Relaxed surfaces of ZrAl2 (P63/mmc)

Miller indices refer to the conventional cell with roughly a = 5.3 Å, c = 8.7 Å. A slab's termination, or an adsorbate's site, needn't be the most stable one. Unless it was free, the lattice is the bulk crystal's, which may come from another functional.

A (10-10) slab with N added as an adsorbate (32 Al, 1 N and 16 Zr atoms), relaxed in r2SCAN with the first 24 atoms held:
49
Lattice="5.2827 8.7286 0 -5.2827 8.7286 0 0 0 22.7011" pbc="T T F"
Al -2.641 6.546 6.09
Al 2.641 6.546 6.09
Zr 0 5 6.432
Zr 0 8.093 6.432
Zr 0 13.728 6.432
Zr 0 16.822 6.432
Al -1.241 2.182 7.003
Al 1.241 2.182 7.003
Al -1.241 10.911 7.003
Al 1.241 10.911 7.003
Al -2.641 4.365 7.79
Al 2.641 4.365 7.79
Al -2.641 8.728 7.79
Al 2.641 8.728 7.79
Al -1.289 6.546 8.595
Al 1.289 6.546 8.595
Al -1.289 15.275 8.595
Al 1.289 15.275 8.595
Zr 0 0.563 9.298
Zr 0 3.802 9.298
Zr 0 9.291 9.298
Al -2.641 10.911 9.346
Al 2.641 10.911 9.346
Zr 0 12.53 9.298
Zr -2.638 4.937 10.89
Zr 2.64 4.936 10.892
Al -0.005 6.557 10.858
Zr -2.643 8.157 10.892
Zr 2.645 8.156 10.89
Al -0.005 15.265 10.858
Al -1.327 10.911 11.536
Al -3.918 10.911 11.627
Al 1.357 10.911 11.605
Al 3.949 10.911 11.592
Al -0.003 4.376 12.41
Al 0.01 8.751 12.415
Al 0.01 13.07 12.415
Al -0.003 17.446 12.41
Al -3.897 6.509 13.213
Al -1.41 6.549 13.212
Al 3.873 6.544 13.212
Al 1.386 6.584 13.213
Zr 2.632 9.375 13.762
Zr 2.632 12.446 13.762
Zr -2.618 9.382 13.869
Zr -2.618 12.439 13.869
Al -0.043 2.182 14.064
Al 0.128 10.911 14.251
N -1.673 10.911 14.814

A (11-20) slab with N added as an adsorbate (32 Al, 1 N and 16 Zr atoms), relaxed in r2SCAN with the first 26 atoms held:
49
Lattice="8.7286 0 0 0 9.1499 0 0 0 25.4994" pbc="T T F"
Al 2.182 4.087 6.323
Al 6.546 5.063 6.323
Al 2.182 1.596 7.396
Al 6.546 7.554 7.396
Al 0 0 7.572
Al 4.364 0 7.572
Zr 4.87 3.087 7.611
Zr 8.223 3.087 7.611
Zr 0.506 6.063 7.611
Zr 3.858 6.063 7.611
Al 6.546 0.782 8.785
Al 2.182 3.757 8.843
Al 6.546 5.393 8.843
Al 2.182 8.368 8.785
Zr 0.574 1.528 10.175
Zr 3.791 1.528 10.175
Al 6.546 3.003 10.166
Al 0 4.575 10.203
Al 4.364 4.575 10.203
Al 2.182 6.147 10.166
Zr 4.938 7.621 10.175
Zr 8.155 7.621 10.175
Al 6.546 0.768 11.423
Al 2.182 8.382 11.423
Al 2.182 3.807 11.577
Al 6.546 5.343 11.577
Al 0.001 0.004 12.802
Al 4.363 0.004 12.802
Zr 4.942 3.062 12.82
Zr 8.151 3.062 12.82
Zr 0.566 6.107 12.821
Zr 3.799 6.107 12.821
Al 6.546 7.576 12.834
Al 2.182 1.573 12.867
Al 2.182 8.266 14.132
Al 6.546 0.79 14.19
Al 2.182 3.818 14.174
Al 6.546 5.348 14.206
Al 4.372 4.583 15.414
Al 8.721 4.583 15.414
Zr 4.885 7.626 15.374
Zr 8.208 7.626 15.374
Zr 0.558 1.497 15.549
Zr 3.806 1.497 15.549
Al 2.182 6.105 15.594
Al 6.546 2.974 15.652
Al 6.546 0.422 16.717
N 2.182 1.248 16.722
Al 2.182 8.528 16.721

A (11-20) slab with N added as an adsorbate (32 Al, 1 N and 16 Zr atoms), relaxed in r2SCAN with the first 26 atoms held:
49
Lattice="8.7286 0 0 0 9.1499 0 0 0 25.4994" pbc="T T F"
Al 2.182 4.087 6.323
Al 6.546 5.063 6.323
Al 2.182 1.596 7.396
Al 6.546 7.554 7.396
Al 0 0 7.572
Al 4.364 0 7.572
Zr 4.87 3.087 7.611
Zr 8.223 3.087 7.611
Zr 0.506 6.063 7.611
Zr 3.858 6.063 7.611
Al 6.546 0.782 8.785
Al 2.182 3.757 8.843
Al 6.546 5.393 8.843
Al 2.182 8.368 8.785
Zr 0.574 1.528 10.175
Zr 3.791 1.528 10.175
Al 6.546 3.003 10.166
Al 0 4.575 10.203
Al 4.364 4.575 10.203
Al 2.182 6.147 10.166
Zr 4.938 7.621 10.175
Zr 8.155 7.621 10.175
Al 6.546 0.768 11.423
Al 2.182 8.382 11.423
Al 2.182 3.807 11.577
Al 6.546 5.343 11.577
Al 0 0 12.801
Al 4.364 0 12.817
Al 2.196 1.574 12.823
Zr 8.152 3.068 12.792
Zr 0.576 6.082 12.792
Al 6.533 7.576 12.823
Zr 4.927 3.036 12.853
Zr 3.801 6.114 12.853
Al 6.527 0.82 14.164
Al 2.195 3.793 14.215
Al 6.533 5.357 14.215
Al 2.201 8.33 14.164
Zr 0.463 1.539 15.36
Zr 3.841 1.481 15.435
Al 0 4.575 15.426
Zr 8.266 7.611 15.36
Zr 4.888 7.669 15.436
Al 4.364 4.575 15.45
Al 6.55 2.979 15.57
Al 2.179 6.171 15.569
N 0 0 16.758
Al 6.785 0.433 16.77
Al 1.944 8.716 16.77

A (0001) slab with H added as an adsorbate (24 Al, 1 H and 12 Zr atoms), relaxed in r2SCAN with the first 18 atoms held:
37
Lattice="0 9.1499 0 -7.9241 4.575 0 0 0 22.1107" pbc="T T F"
Al 0 1.558 6.324
Al -6.575 3.796 6.324
Al -3.991 3.796 6.324
Al -1.292 3.796 6.324
Al -2.641 6.133 6.324
Al -6.632 8.371 6.324
Al -3.934 8.371 6.324
Al -1.349 8.371 6.324
Al -5.283 10.708 6.324
Zr -2.641 1.525 7.868
Zr -5.283 6.1 7.868
Zr 0 6.1 7.868
Al 0 0 8.432
Al -2.641 4.575 8.432
Al -5.283 9.15 8.432
Zr -5.283 3.05 8.996
Zr 0 3.05 8.996
Zr -2.641 7.625 8.996
Al -3.991 5.356 10.644
Al -3.933 9.931 10.644
Al -2.632 3.016 10.655
Al -6.575 5.346 10.657
Al -1.291 5.347 10.654
Al -5.292 7.591 10.655
Al 0 7.593 10.658
Al -6.633 9.922 10.654
Al -1.349 9.921 10.657
Zr -5.277 3.049 12.097
Zr -2.647 7.624 12.097
Zr 0 3.068 12.174
Al 0 0.031 13.022
Al -2.692 4.578 12.984
Al -5.232 9.153 12.984
Zr -5.267 6.078 13.223
Zr 0 6.09 13.221
Zr -2.657 10.653 13.223
H 0 4.197 13.812

A (0001) slab with H added as an adsorbate (24 Al, 1 H and 12 Zr atoms), relaxed in r2SCAN with the first 18 atoms held:
37
Lattice="0 9.1499 0 -7.9241 4.575 0 0 0 22.1107" pbc="T T F"
Al 0 1.558 6.324
Al -6.575 3.796 6.324
Al -3.991 3.796 6.324
Al -1.292 3.796 6.324
Al -2.641 6.133 6.324
Al -6.632 8.371 6.324
Al -3.934 8.371 6.324
Al -1.349 8.371 6.324
Al -5.283 10.708 6.324
Zr -2.641 1.525 7.868
Zr -5.283 6.1 7.868
Zr 0 6.1 7.868
Al 0 0 8.432
Al -2.641 4.575 8.432
Al -5.283 9.15 8.432
Zr -5.283 3.05 8.996
Zr 0 3.05 8.996
Zr -2.641 7.625 8.996
Al -1.345 0.78 10.647
Al -6.579 5.355 10.647
Al 0 7.576 10.615
Al -2.645 3.019 10.658
Al -1.298 5.35 10.654
Al -3.991 5.353 10.662
Al -5.28 7.594 10.658
Al -6.626 9.925 10.654
Al -3.933 9.928 10.662
Zr 0 3.05 12.118
Zr -2.634 7.627 12.117
Zr -5.29 12.202 12.117
Al -2.659 4.58 13.025
Al 0 9.035 12.951
Al -5.265 9.155 13.025
Zr -2.608 1.524 13.22
Zr -5.316 6.098 13.22
Zr 0 6.086 13.219
H 0 1.625 13.684

A (0001) slab with N added as an adsorbate (24 Al, 1 N and 12 Zr atoms), relaxed in r2SCAN with the first 18 atoms held:
37
Lattice="0 9.1499 0 -7.9241 4.575 0 0 0 22.1107" pbc="T T F"
Al 0 1.558 6.324
Al -6.575 3.796 6.324
Al -3.991 3.796 6.324
Al -1.292 3.796 6.324
Al -2.641 6.133 6.324
Al -6.632 8.371 6.324
Al -3.934 8.371 6.324
Al -1.349 8.371 6.324
Al -5.283 10.708 6.324
Zr -2.641 1.525 7.868
Zr -5.283 6.1 7.868
Zr 0 6.1 7.868
Al 0 0 8.432
Al -2.641 4.575 8.432
Al -5.283 9.15 8.432
Zr -5.283 3.05 8.996
Zr 0 3.05 8.996
Zr -2.641 7.625 8.996
Al -1.337 0.792 10.596
Al -4.005 5.324 10.643
Al -6.574 5.354 10.619
Al -5.316 7.595 10.643
Al -7.907 12.171 10.596
Al -2.644 3.007 10.671
Al -1.304 5.356 10.68
Al -6.642 9.932 10.671
Al -3.938 9.917 10.68
Zr -0.003 3.006 12.138
Zr -2.74 7.568 12.056
Zr -5.322 12.219 12.138
Al -2.619 4.544 13.025
Al -7.654 4.731 13.033
Al -5.298 9.185 13.025
Zr -5.236 6.127 13.234
Zr -0.225 6.485 13.306
Zr -2.42 10.288 13.306
N -1.328 8.383 13.533

A (0001) slab (24 Al and 12 Zr atoms), relaxed in r2SCAN with the first 18 atoms held:
36
Lattice="0 9.1499 0 -7.9241 4.575 0 0 0 22.1107" pbc="T T F"
Al 0 1.558 6.324
Al -6.575 3.796 6.324
Al -3.991 3.796 6.324
Al -1.292 3.796 6.324
Al -2.641 6.133 6.324
Al -6.632 8.371 6.324
Al -3.934 8.371 6.324
Al -1.349 8.371 6.324
Al -5.283 10.708 6.324
Zr -2.641 1.525 7.868
Zr -5.283 6.1 7.868
Zr 0 6.1 7.868
Al 0 0 8.432
Al -2.641 4.575 8.432
Al -5.283 9.15 8.432
Zr -5.283 3.05 8.996
Zr 0 3.05 8.996
Zr -2.641 7.625 8.996
Al -1.347 0.779 10.652
Al -2.641 3.019 10.653
Al -6.576 5.353 10.652
Al -3.989 5.353 10.653
Al -1.293 5.353 10.653
Al -5.282 7.594 10.653
Al 0.001 7.594 10.652
Al -6.63 9.928 10.653
Al -3.935 9.928 10.653
Zr -5.283 3.05 12.098
Zr 0 3.05 12.098
Zr -2.64 7.625 12.098
Al -7.922 4.576 13.015
Al -2.64 4.575 13.016
Al -5.282 9.151 13.016
Zr -2.64 1.524 13.215
Zr -5.282 6.101 13.215
Zr 0 6.102 13.215
